Relaxed structures: Fm-3m RbCl(100) on Pca21 ZrO2(100)

5 cells of RbCl(100) on 4 of ZrO2(100), with [031] along [010]; the film is strained by −1.8% and −2.2% in the plane and +0.6% along its normal. The learned potential PET-MAD placed the film on the substrate, for up to three pairs of terminations. DFT then relaxed up to 6 Å on each side of the interface, with the rest of the substrate held and the rest of the film rigid, and the same atoms of each slab alone.

The interface (30 Cl, 112 O, 30 Rb and 56 Zr atoms), relaxed in r2SCAN+rVV10:
228
Lattice="10.1283 0 0 0 10.1708 0 0 0 50.4" pbc="T T F"
O 0.026 3.837 6.624
O 5.09 3.837 6.624
O 0.026 8.922 6.624
O 5.09 8.922 6.624
O 2.509 1.144 6.806
O 7.573 1.144 6.806
O 2.509 6.23 6.806
O 7.573 6.23 6.806
Zr 1.216 2.555 7.574
Zr 6.281 2.555 7.574
Zr 1.216 7.64 7.574
Zr 6.281 7.64 7.574
Zr 3.831 5.036 7.729
Zr 8.895 5.036 7.729
Zr 3.831 10.122 7.729
Zr 8.895 10.122 7.729
O 2.74 3.485 8.429
O 7.804 3.485 8.429
O 2.74 8.57 8.429
O 7.804 8.57 8.429
O 0.097 1.267 8.685
O 5.161 1.267 8.685
O 0.097 6.352 8.685
O 5.161 6.352 8.685
O 0.111 3.8 9.222
O 5.176 3.8 9.222
O 0.111 8.885 9.222
O 5.176 8.885 9.222
O 2.765 0.863 9.551
O 7.83 0.863 9.551
O 2.765 5.948 9.551
O 7.83 5.948 9.551
Zr 3.851 2.543 10.17
Zr 8.916 2.543 10.17
Zr 3.851 7.628 10.17
Zr 8.916 7.628 10.17
Zr 1.19 5.065 10.458
Zr 6.254 5.065 10.458
Zr 1.19 10.15 10.458
Zr 6.254 10.15 10.458
O 2.205 3.311 11.053
O 7.27 3.311 11.053
O 2.205 8.397 11.053
O 7.27 8.397 11.053
O 4.886 1.264 11.472
O 9.95 1.264 11.472
O 4.886 6.349 11.472
O 9.95 6.349 11.472
O 4.88 3.803 11.793
O 9.944 3.803 11.793
O 4.88 8.888 11.793
O 9.944 8.888 11.793
O 2.175 0.709 12.264
O 7.239 0.709 12.264
O 2.175 5.795 12.264
O 7.239 5.795 12.264
Zr 1.179 2.551 12.8
Zr 6.244 2.551 12.8
Zr 1.179 7.636 12.8
Zr 6.244 7.636 12.8
Zr 3.885 0.008 13.125
Zr 8.949 0.008 13.125
Zr 3.885 5.094 13.125
Zr 8.949 5.094 13.125
O 2.889 3.252 13.661
O 7.954 3.252 13.661
O 2.889 8.337 13.661
O 7.954 8.337 13.661
O 0.195 1.271 14.188
O 5.259 1.271 14.188
O 0.195 6.357 14.188
O 5.259 6.357 14.188
O 0.195 3.814 14.373
O 5.259 3.814 14.373
O 0.195 8.9 14.373
O 5.259 8.9 14.373
O 2.889 0.709 14.9
O 7.954 0.709 14.9
O 2.889 5.795 14.9
O 7.954 5.795 14.9
Zr 3.885 2.551 15.436
Zr 8.949 2.551 15.436
Zr 3.885 7.636 15.436
Zr 8.949 7.636 15.436
Zr 1.179 0.008 15.76
Zr 6.244 0.008 15.76
Zr 1.179 5.094 15.76
Zr 6.244 5.094 15.76
O 2.175 3.252 16.297
O 7.239 3.252 16.297
O 2.175 8.337 16.297
O 7.239 8.337 16.297
O 4.869 1.271 16.824
O 9.934 1.271 16.824
O 4.869 6.357 16.824
O 9.934 6.357 16.824
O 4.869 3.814 17.009
O 9.934 3.814 17.009
O 4.869 8.9 17.009
O 9.934 8.9 17.009
O 2.175 0.709 17.536
O 7.239 0.709 17.536
O 2.175 5.795 17.536
O 7.239 5.795 17.536
Zr 1.179 2.551 18.072
Zr 6.244 2.551 18.072
Zr 1.179 7.636 18.072
Zr 6.244 7.636 18.072
Zr 3.885 0.008 18.396
Zr 8.949 0.008 18.396
Zr 3.885 5.094 18.396
Zr 8.949 5.094 18.396
O 2.889 3.252 18.933
O 7.954 3.252 18.933
O 2.889 8.337 18.933
O 7.954 8.337 18.933
O 0.19 1.263 19.414
O 5.24 1.273 19.409
O 0.197 6.34 19.412
O 5.246 6.341 19.378
O 0.161 3.813 19.734
O 5.224 3.822 19.735
O 0.188 8.884 19.71
O 5.275 8.896 19.706
O 7.914 0.792 20.125
O 2.865 0.753 20.158
O 2.887 5.813 20.208
O 7.932 5.849 20.157
Zr 8.903 2.536 20.74
Zr 3.816 2.559 20.739
Zr 3.926 7.608 20.716
Zr 8.998 7.574 20.756
Zr 1.199 0.004 21.02
Zr 6.26 0.043 21.013
Zr 6.283 5.083 21.026
Zr 1.242 5.017 21.055
O 2.162 3.269 21.636
O 7.259 3.346 21.623
O 2.353 8.457 21.648
O 7.52 8.63 21.707
O 5.101 6.45 21.912
O 9.951 1.236 21.959
O 4.888 1.297 21.96
O 10.107 6.294 22.008
O 10.1 8.824 22.416
O 5.023 8.941 22.442
O 9.916 3.778 22.569
O 4.849 3.893 22.575
O 2.184 0.835 22.811
O 7.294 0.953 22.755
O 7.508 6.047 22.78
O 2.395 5.895 22.948
Zr 6.215 2.521 23.425
Zr 6.274 7.521 23.417
Zr 1.358 7.6 23.429
Zr 8.75 9.963 23.442
Zr 3.838 0.031 23.529
Zr 1.002 2.346 23.546
Zr 8.98 5.133 23.765
Zr 3.767 4.933 23.964
O 2.559 3.318 24.361
O 7.368 3.805 24.378
O 2.748 8.69 24.388
O 9.979 0.883 24.543
O 7.516 8.749 24.464
O 4.92 1.336 24.561
O 5.082 6.426 24.558
O 0.005 6.601 24.584
Cl 10.014 3.659 25.784
Cl 3.706 4.956 26.716
Rb 3.068 1.875 26.958
Rb 4.85 8.082 27.041
Rb 8.899 9.873 27.129
Rb 6.874 3.923 27.174
Rb 0.791 6.3 27.308
Cl 7.818 6.866 27.464
Cl 6.049 0.904 27.598
Cl 1.846 9.229 27.586
Cl 2.843 2.022 30.492
Rb 3.912 5.006 30.523
Rb 9.946 2.958 30.646
Cl 6.935 3.971 30.567
Cl 0.862 5.984 30.59
Rb 7.927 7.06 30.611
Cl 4.875 8.01 30.573
Cl 8.958 10.114 30.582
Rb 5.875 0.897 30.669
Rb 1.874 9.102 30.674
Cl 5.911 0.937 33.886
Rb 2.873 1.954 33.886
Cl 9.962 2.971 33.886
Rb 6.924 3.989 33.886
Cl 3.885 5.006 33.886
Rb 0.847 6.023 33.886
Cl 7.937 7.04 33.886
Rb 4.898 8.057 33.886
Cl 1.86 9.074 33.886
Rb 8.95 10.091 33.886
Rb 5.911 0.937 37.182
Cl 2.873 1.954 37.182
Rb 9.962 2.971 37.182
Cl 6.924 3.989 37.182
Rb 3.885 5.006 37.182
Cl 0.847 6.023 37.182
Rb 7.937 7.04 37.182
Cl 4.898 8.057 37.182
Rb 1.86 9.074 37.182
Cl 8.95 10.091 37.182
Cl 5.919 0.942 40.49
Rb 2.883 1.959 40.479
Cl 9.97 2.976 40.49
Rb 6.934 3.993 40.479
Cl 3.893 5.01 40.49
Rb 0.857 6.027 40.479
Cl 7.944 7.044 40.49
Rb 4.908 8.062 40.479
Cl 1.867 9.078 40.49
Rb 8.96 10.096 40.479
Rb 5.913 0.937 43.752
Cl 2.874 1.955 43.754
Rb 9.965 2.971 43.752
Cl 6.925 3.989 43.754
Rb 3.888 5.005 43.752
Cl 0.848 6.023 43.754
Rb 7.939 7.04 43.752
Cl 4.9 8.057 43.754
Rb 1.862 9.074 43.752
Cl 8.951 10.091 43.754

The strained slab of Fm-3m RbCl(100) alone (30 Cl and 30 Rb atoms), relaxed in r2SCAN+rVV10:
60
Lattice="10.1283 0 0 0 10.1708 0 0 0 30.24" pbc="T T F"
Cl 5.93 0.931 6.905
Rb 2.894 1.948 6.915
Cl 9.987 2.969 6.903
Rb 6.946 3.99 6.919
Cl 3.905 5 6.903
Rb 0.868 6.015 6.916
Cl 7.96 7.038 6.896
Rb 4.925 8.05 6.911
Cl 1.88 9.073 6.907
Rb 8.969 10.09 6.906
Rb 5.932 0.937 10.178
Cl 2.889 1.954 10.174
Rb 9.982 2.964 10.168
Cl 6.947 3.986 10.172
Rb 3.912 5.006 10.174
Cl 0.867 6.018 10.182
Rb 7.959 7.037 10.173
Cl 4.919 8.058 10.178
Rb 1.876 9.073 10.176
Cl 8.965 10.092 10.167
Cl 5.919 0.941 13.476
Rb 2.88 1.958 13.476
Cl 9.97 2.975 13.476
Rb 6.932 3.992 13.476
Cl 3.893 5.009 13.476
Rb 0.855 6.026 13.476
Cl 7.944 7.043 13.476
Rb 4.906 8.06 13.476
Cl 1.867 9.078 13.476
Rb 8.957 10.095 13.476
Rb 5.919 0.941 16.772
Cl 2.88 1.958 16.772
Rb 9.97 2.975 16.772
Cl 6.932 3.992 16.772
Rb 3.893 5.009 16.772
Cl 0.855 6.026 16.772
Rb 7.944 7.043 16.772
Cl 4.906 8.06 16.772
Rb 1.867 9.078 16.772
Cl 8.957 10.095 16.772
Cl 5.926 0.945 20.08
Rb 2.89 1.963 20.069
Cl 9.978 2.979 20.08
Rb 6.942 3.997 20.069
Cl 3.901 5.014 20.08
Rb 0.865 6.031 20.069
Cl 7.952 7.048 20.08
Rb 4.916 8.065 20.069
Cl 1.875 9.082 20.08
Rb 8.967 10.099 20.069
Rb 5.921 0.941 23.342
Cl 2.882 1.958 23.344
Rb 9.973 2.975 23.342
Cl 6.933 3.993 23.344
Rb 3.896 5.009 23.342
Cl 0.856 6.027 23.344
Rb 7.947 7.043 23.342
Cl 4.907 8.061 23.344
Rb 1.87 9.077 23.342
Cl 8.959 10.095 23.344
